Relaxed structures from a DFT study of CCO adsorbed on Pt(111)

They can include metastable forms and reference structures, such as a clean host or a free molecule. Learned potentials proposed many of the starting structures, and made any amorphous part.

A slab (C2OPt76), relaxed in rev-vdW-DF2 with the first 38 atoms held:
79
Lattice="12.1874 0 0 -6.0937 10.5546 0 0 0 22.5" pbc="T T F"
Pt 0 0 6
Pt 4.811 0.555 6
Pt 9.622 1.111 6
Pt 2.245 1.667 6
Pt 7.056 2.222 6
Pt -0.321 2.777 6
Pt 4.49 3.333 6
Pt 9.301 3.889 6
Pt 1.924 4.444 6
Pt 6.735 5 6
Pt -0.641 5.555 6
Pt 4.169 6.111 6
Pt -3.207 6.666 6
Pt 1.604 7.222 6
Pt 6.414 7.777 6
Pt -0.962 8.333 6
Pt 3.849 8.888 6
Pt -3.528 9.444 6
Pt 1.283 9.999 6
Pt 3.207 0.37 8.283
Pt 8.018 0.926 8.283
Pt 0.641 1.481 8.283
Pt 5.452 2.037 8.283
Pt 10.263 2.592 8.283
Pt 2.886 3.148 8.283
Pt 7.697 3.703 8.283
Pt 0.321 4.259 8.283
Pt 5.132 4.814 8.283
Pt -2.245 5.37 8.283
Pt 2.566 5.925 8.283
Pt 7.377 6.481 8.283
Pt 0 7.036 8.283
Pt 4.811 7.592 8.283
Pt -2.566 8.147 8.283
Pt 2.245 8.703 8.283
Pt -5.132 9.258 8.283
Pt -0.321 9.814 8.283
Pt 4.49 10.369 8.283
Pt 1.604 0.187 10.537
Pt 6.413 0.743 10.533
Pt 3.845 1.856 10.535
Pt 8.665 2.411 10.535
Pt 6.088 3.521 10.535
Pt 8.344 5.185 10.538
Pt 5.765 6.292 10.53
Pt 3.203 7.407 10.536
Pt -4.163 7.958 10.53
Pt 0.639 8.512 10.538
Pt 5.453 9.082 10.533
Pt -1.924 9.622 10.534
Pt 2.892 10.192 10.536
Pt 11.238 1.323 10.572
Pt 1.279 2.971 10.572
Pt -1.268 4.077 10.582
Pt 3.501 4.629 10.572
Pt 0.956 5.73 10.583
Pt -1.587 6.828 10.586
Pt 4.822 0.578 12.832
Pt 9.602 1.103 12.835
Pt 2.282 1.631 12.824
Pt 7.057 2.23 12.827
Pt 4.527 3.336 12.838
Pt 9.257 3.893 12.822
Pt 6.732 5.018 12.835
Pt 4.198 6.138 12.837
Pt -3.256 6.704 12.841
Pt 1.625 7.278 12.822
Pt 6.409 7.785 12.824
Pt -0.972 8.402 12.842
Pt 3.853 8.9 12.831
Pt -3.531 9.449 12.836
Pt 1.278 10.025 12.828
Pt 6.096 10.528 12.835
Pt -0.355 2.673 12.941
Pt 2.046 4.46 12.94
Pt -0.734 5.693 12.983
C 0.386 4.184 13.978
C -0.214 5 14.946
O -0.47 5.356 16.039

A slab (C2OPt76), relaxed in rev-vdW-DF2 with the first 38 atoms held:
79
Lattice="12.1874 0 0 -6.0937 10.5546 0 0 0 22.5" pbc="T T F"
Pt 0 0 6
Pt 4.811 0.555 6
Pt 9.622 1.111 6
Pt 2.245 1.667 6
Pt 7.056 2.222 6
Pt -0.321 2.777 6
Pt 4.49 3.333 6
Pt 9.301 3.889 6
Pt 1.924 4.444 6
Pt 6.735 5 6
Pt -0.641 5.555 6
Pt 4.169 6.111 6
Pt -3.207 6.666 6
Pt 1.604 7.222 6
Pt 6.414 7.777 6
Pt -0.962 8.333 6
Pt 3.849 8.888 6
Pt -3.528 9.444 6
Pt 1.283 9.999 6
Pt 3.207 0.37 8.283
Pt 8.018 0.926 8.283
Pt 0.641 1.481 8.283
Pt 5.452 2.037 8.283
Pt 10.263 2.592 8.283
Pt 2.886 3.148 8.283
Pt 7.697 3.703 8.283
Pt 0.321 4.259 8.283
Pt 5.132 4.814 8.283
Pt -2.245 5.37 8.283
Pt 2.566 5.925 8.283
Pt 7.377 6.481 8.283
Pt 0 7.036 8.283
Pt 4.811 7.592 8.283
Pt -2.566 8.147 8.283
Pt 2.245 8.703 8.283
Pt -5.132 9.258 8.283
Pt -0.321 9.814 8.283
Pt 4.49 10.369 8.283
Pt 6.415 0.737 10.539
Pt 11.235 1.289 10.533
Pt 3.85 1.845 10.538
Pt 8.662 2.412 10.534
Pt 1.286 2.952 10.536
Pt 6.101 3.522 10.537
Pt -1.28 4.072 10.539
Pt 3.527 4.627 10.535
Pt 0.961 5.74 10.537
Pt 5.779 6.294 10.538
Pt 3.204 7.406 10.536
Pt 5.457 9.07 10.538
Pt 2.882 10.178 10.532
Pt 1.621 0.159 10.575
Pt 8.354 5.206 10.575
Pt -1.605 6.855 10.57
Pt -4.158 7.96 10.568
Pt 0.618 8.512 10.575
Pt -1.925 9.619 10.569
Pt 12.161 0.022 12.842
Pt 4.835 0.603 12.824
Pt 9.63 1.113 12.826
Pt 2.244 1.709 12.841
Pt 7.067 2.226 12.833
Pt -0.315 2.777 12.838
Pt 4.49 3.348 12.83
Pt 9.311 3.855 12.837
Pt 1.936 4.451 12.834
Pt 6.717 4.982 12.839
Pt -0.608 5.522 12.827
Pt 4.171 6.109 12.829
Pt 1.645 7.214 12.841
Pt 6.377 7.777 12.825
Pt 3.854 8.899 12.836
Pt 1.322 10.02 12.84
Pt -3.245 6.563 12.923
Pt -0.841 8.352 12.925
Pt -3.591 9.543 12.923
C -2.56 8.152 13.987
C -2.572 8.15 15.336
O -2.582 8.148 16.494

A slab (C2OPt76), relaxed in rev-vdW-DF2 with the first 38 atoms held:
79
Lattice="12.1874 0 0 -6.0937 10.5546 0 0 0 22.5" pbc="T T F"
Pt 0 0 6
Pt 4.811 0.555 6
Pt 9.622 1.111 6
Pt 2.245 1.667 6
Pt 7.056 2.222 6
Pt -0.321 2.777 6
Pt 4.49 3.333 6
Pt 9.301 3.889 6
Pt 1.924 4.444 6
Pt 6.735 5 6
Pt -0.641 5.555 6
Pt 4.169 6.111 6
Pt -3.207 6.666 6
Pt 1.604 7.222 6
Pt 6.414 7.777 6
Pt -0.962 8.333 6
Pt 3.849 8.888 6
Pt -3.528 9.444 6
Pt 1.283 9.999 6
Pt 3.207 0.37 8.283
Pt 8.018 0.926 8.283
Pt 0.641 1.481 8.283
Pt 5.452 2.037 8.283
Pt 10.263 2.592 8.283
Pt 2.886 3.148 8.283
Pt 7.697 3.703 8.283
Pt 0.321 4.259 8.283
Pt 5.132 4.814 8.283
Pt -2.245 5.37 8.283
Pt 2.566 5.925 8.283
Pt 7.377 6.481 8.283
Pt 0 7.036 8.283
Pt 4.811 7.592 8.283
Pt -2.566 8.147 8.283
Pt 2.245 8.703 8.283
Pt -5.132 9.258 8.283
Pt -0.321 9.814 8.283
Pt 4.49 10.369 8.283
Pt 1.599 0.179 10.532
Pt 11.226 1.293 10.539
Pt 3.859 1.844 10.533
Pt 8.661 2.4 10.538
Pt 1.286 2.967 10.534
Pt 6.097 3.508 10.536
Pt -1.276 4.077 10.537
Pt 3.531 4.627 10.539
Pt 8.338 5.183 10.535
Pt 5.772 6.296 10.538
Pt -1.598 6.85 10.538
Pt -4.173 7.962 10.536
Pt -1.919 9.626 10.538
Pt 6.433 0.715 10.575
Pt 0.978 5.762 10.575
Pt 3.206 7.411 10.57
Pt 0.653 8.515 10.568
Pt 5.429 9.068 10.575
Pt 2.886 10.175 10.569
Pt 0.04 0.022 12.84
Pt 4.785 0.578 12.841
Pt 9.647 1.16 12.824
Pt 2.254 1.669 12.826
Pt 7.055 2.264 12.841
Pt -0.309 2.782 12.833
Pt 4.496 3.333 12.838
Pt 9.301 3.904 12.83
Pt 1.935 4.411 12.837
Pt 6.747 5.006 12.834
Pt -0.66 5.538 12.839
Pt 4.203 6.078 12.827
Pt -3.205 6.665 12.829
Pt 6.456 7.77 12.841
Pt -0.999 8.333 12.824
Pt -3.522 9.455 12.836
Pt 1.566 7.119 12.924
Pt 3.972 8.908 12.924
Pt 1.221 10.098 12.924
C 2.252 8.708 13.987
C 2.26 8.706 15.337
O 2.267 8.705 16.495

A slab (C2OPt76), relaxed in rev-vdW-DF2 with the first 38 atoms held:
79
Lattice="12.1874 0 0 -6.0937 10.5546 0 0 0 22.5" pbc="T T F"
Pt 0 0 6
Pt 4.811 0.555 6
Pt 9.622 1.111 6
Pt 2.245 1.667 6
Pt 7.056 2.222 6
Pt -0.321 2.777 6
Pt 4.49 3.333 6
Pt 9.301 3.889 6
Pt 1.924 4.444 6
Pt 6.735 5 6
Pt -0.641 5.555 6
Pt 4.169 6.111 6
Pt -3.207 6.666 6
Pt 1.604 7.222 6
Pt 6.414 7.777 6
Pt -0.962 8.333 6
Pt 3.849 8.888 6
Pt -3.528 9.444 6
Pt 1.283 9.999 6
Pt 3.207 0.37 8.283
Pt 8.018 0.926 8.283
Pt 0.641 1.481 8.283
Pt 5.452 2.037 8.283
Pt 10.263 2.592 8.283
Pt 2.886 3.148 8.283
Pt 7.697 3.703 8.283
Pt 0.321 4.259 8.283
Pt 5.132 4.814 8.283
Pt -2.245 5.37 8.283
Pt 2.566 5.925 8.283
Pt 7.377 6.481 8.283
Pt 0 7.036 8.283
Pt 4.811 7.592 8.283
Pt -2.566 8.147 8.283
Pt 2.245 8.703 8.283
Pt -5.132 9.258 8.283
Pt -0.321 9.814 8.283
Pt 4.49 10.369 8.283
Pt 11.232 1.291 10.537
Pt 8.66 2.405 10.537
Pt 1.289 2.955 10.531
Pt 6.097 3.519 10.54
Pt -1.277 4.072 10.537
Pt 3.532 4.625 10.537
Pt 8.345 5.188 10.531
Pt 0.965 5.735 10.539
Pt 5.778 6.298 10.539
Pt 3.204 7.406 10.537
Pt 5.452 9.072 10.54
Pt 2.884 10.182 10.531
Pt 1.612 0.169 10.563
Pt 6.403 0.74 10.562
Pt 3.859 1.841 10.562
Pt -1.592 6.86 10.564
Pt -4.162 7.972 10.563
Pt 0.631 8.512 10.563
Pt -1.921 9.627 10.564
Pt 12.168 0.016 12.841
Pt 9.63 1.125 12.831
Pt 2.222 1.71 12.83
Pt 7.083 2.247 12.835
Pt -0.319 2.778 12.835
Pt 4.494 3.37 12.835
Pt 9.319 3.888 12.83
Pt 1.933 4.454 12.834
Pt 6.739 5.01 12.829
Pt -0.627 5.532 12.838
Pt 4.174 6.12 12.831
Pt -3.217 6.628 12.829
Pt 1.634 7.214 12.839
Pt 6.396 7.774 12.839
Pt 3.858 8.89 12.835
Pt 1.338 10.01 12.826
Pt 4.849 0.64 12.933
Pt -0.907 8.275 12.934
Pt -3.599 9.44 12.932
C -1.916 9.637 14.045
C -1.921 9.641 15.394
O -1.926 9.646 16.553

A slab (C2OPt76), relaxed in rev-vdW-DF2 with the first 38 atoms held:
79
Lattice="12.1874 0 0 -6.0937 10.5546 0 0 0 22.5" pbc="T T F"
Pt 0 0 6
Pt 4.811 0.555 6
Pt 9.622 1.111 6
Pt 2.245 1.667 6
Pt 7.056 2.222 6
Pt -0.321 2.777 6
Pt 4.49 3.333 6
Pt 9.301 3.889 6
Pt 1.924 4.444 6
Pt 6.735 5 6
Pt -0.641 5.555 6
Pt 4.169 6.111 6
Pt -3.207 6.666 6
Pt 1.604 7.222 6
Pt 6.414 7.777 6
Pt -0.962 8.333 6
Pt 3.849 8.888 6
Pt -3.528 9.444 6
Pt 1.283 9.999 6
Pt 3.207 0.37 8.283
Pt 8.018 0.926 8.283
Pt 0.641 1.481 8.283
Pt 5.452 2.037 8.283
Pt 10.263 2.592 8.283
Pt 2.886 3.148 8.283
Pt 7.697 3.703 8.283
Pt 0.321 4.259 8.283
Pt 5.132 4.814 8.283
Pt -2.245 5.37 8.283
Pt 2.566 5.925 8.283
Pt 7.377 6.481 8.283
Pt 0 7.036 8.283
Pt 4.811 7.592 8.283
Pt -2.566 8.147 8.283
Pt 2.245 8.703 8.283
Pt -5.132 9.258 8.283
Pt -0.321 9.814 8.283
Pt 4.49 10.369 8.283
Pt 6.408 0.737 10.536
Pt 8.657 2.405 10.54
Pt 6.089 3.516 10.53
Pt 8.342 5.179 10.533
Pt 5.769 6.296 10.534
Pt -1.599 6.837 10.528
Pt 3.206 7.406 10.539
Pt -4.168 7.962 10.536
Pt 0.641 8.509 10.536
Pt 5.456 9.082 10.529
Pt -1.926 9.622 10.538
Pt 2.888 10.186 10.536
Pt 1.614 0.201 10.569
Pt 11.232 1.312 10.576
Pt 3.837 1.847 10.559
Pt 1.284 2.96 10.581
Pt -1.274 4.051 10.577
Pt 3.517 4.627 10.558
Pt 0.972 5.721 10.568
Pt 4.834 0.543 12.839
Pt 9.581 1.095 12.838
Pt 7.054 2.219 12.833
Pt 4.542 3.342 12.82
Pt 9.255 3.909 12.84
Pt 6.729 5.019 12.827
Pt -0.672 5.604 12.831
Pt 4.188 6.135 12.834
Pt -3.214 6.664 12.832
Pt 1.599 7.255 12.837
Pt 6.424 7.777 12.828
Pt -0.964 8.339 12.832
Pt 3.844 8.894 12.827
Pt -3.52 9.416 12.839
Pt 1.275 10.001 12.827
Pt 6.079 10.51 12.83
Pt 2.298 1.599 12.95
Pt -0.443 2.769 12.994
Pt 1.958 4.534 12.952
C 1.407 2.981 14.033
C 0.349 2.86 14.96
O -0.093 2.811 16.052
